Relaxed crystal structures

Mg6AgIn3 (P21/m), relaxed in r2SCAN:
{"group": "P2_1/m", "cell": {"a": 9.606, "b": 4.463, "c": 10.073, "beta": 92.73}, "sites": [["Mg", "2e", 0.0522, 0.25, 0.3912], ["Mg", "2e", 0.1485, 0.25, 0.6969], ["Mg", "2e", 0.2224, 0.25, 0.9922], ["Mg", "2e", 0.4498, 0.25, 0.5986], ["Mg", "2e", 0.6568, 0.25, 0.198], ["Mg", "2e", 0.8681, 0.25, 0.8223], ["Ag", "2e", 0.9434, 0.25, 0.1153], ["In", "2e", 0.3476, 0.25, 0.2923], ["In", "2e", 0.5475, 0.25, 0.9014], ["In", "2e", 0.7564, 0.25, 0.5004]]}

Mg3Ag7In2 (I4/mmm), relaxed in r2SCAN:
{"group": "I4/mmm", "cell": {"a": 4.747, "c": 19.483}, "sites": [["Mg", "2a", 0, 0, 0], ["Mg", "4e", 0, 0, 0.3374], ["Ag", "2b", 0, 0, 0.5], ["Ag", "4d", 0, 0.5, 0.25], ["Ag", "8g", 0, 0.5, 0.0803], ["In", "4e", 0, 0, 0.1654]]}

Mg4Ag5In (P4/mmm), relaxed in r2SCAN:
{"group": "P4/mmm", "cell": {"a": 3.299, "c": 16.842}, "sites": [["Mg", "2g", 0, 0, 0.0976], ["Mg", "2g", 0, 0, 0.293], ["Ag", "1c", 0.5, 0.5, 0], ["Ag", "2h", 0.5, 0.5, 0.1967], ["Ag", "2h", 0.5, 0.5, 0.3897], ["In", "1b", 0, 0, 0.5]]}

AgIn (Pm-3m), relaxed in r2SCAN:
{"group": "Pm-3m", "cell": {"a": 3.462}, "sites": [["Ag", "1a", 0, 0, 0], ["In", "1b", 0.5, 0.5, 0.5]]}

Ag6In (R-3), relaxed in r2SCAN:
{"group": "R-3", "cell": {"a": 12.342, "c": 2.88}, "sites": [["Ag", "18f", 0.0505, 0.2424, 0.6452], ["In", "3a", 0, 0, 0]]}

Ag6In (C2/m), relaxed in r2SCAN:
{"group": "C2/m", "cell": {"a": 9.224, "b": 4.188, "c": 6.558, "beta": 98.18}, "sites": [["In", "2a", 0, 0, 0], ["Ag", "4i", 0.144, 0, 0.4296], ["Ag", "4i", 0.2847, 0, 0.8543], ["Ag", "4i", 0.4283, 0, 0.291]]}

Ag8In3 (C2/m), relaxed in r2SCAN:
{"group": "C2/m", "cell": {"a": 9.433, "b": 4.203, "c": 10.598, "beta": 104.28}, "sites": [["Ag", "4i", 0.1788, 0, 0.2719], ["Ag", "4i", 0.2755, 0, 0.9116], ["Ag", "4i", 0.3646, 0, 0.5465], ["Ag", "4i", 0.4532, 0, 0.1822], ["In", "2a", 0, 0, 0], ["In", "4i", 0.0985, 0, 0.6416]]}
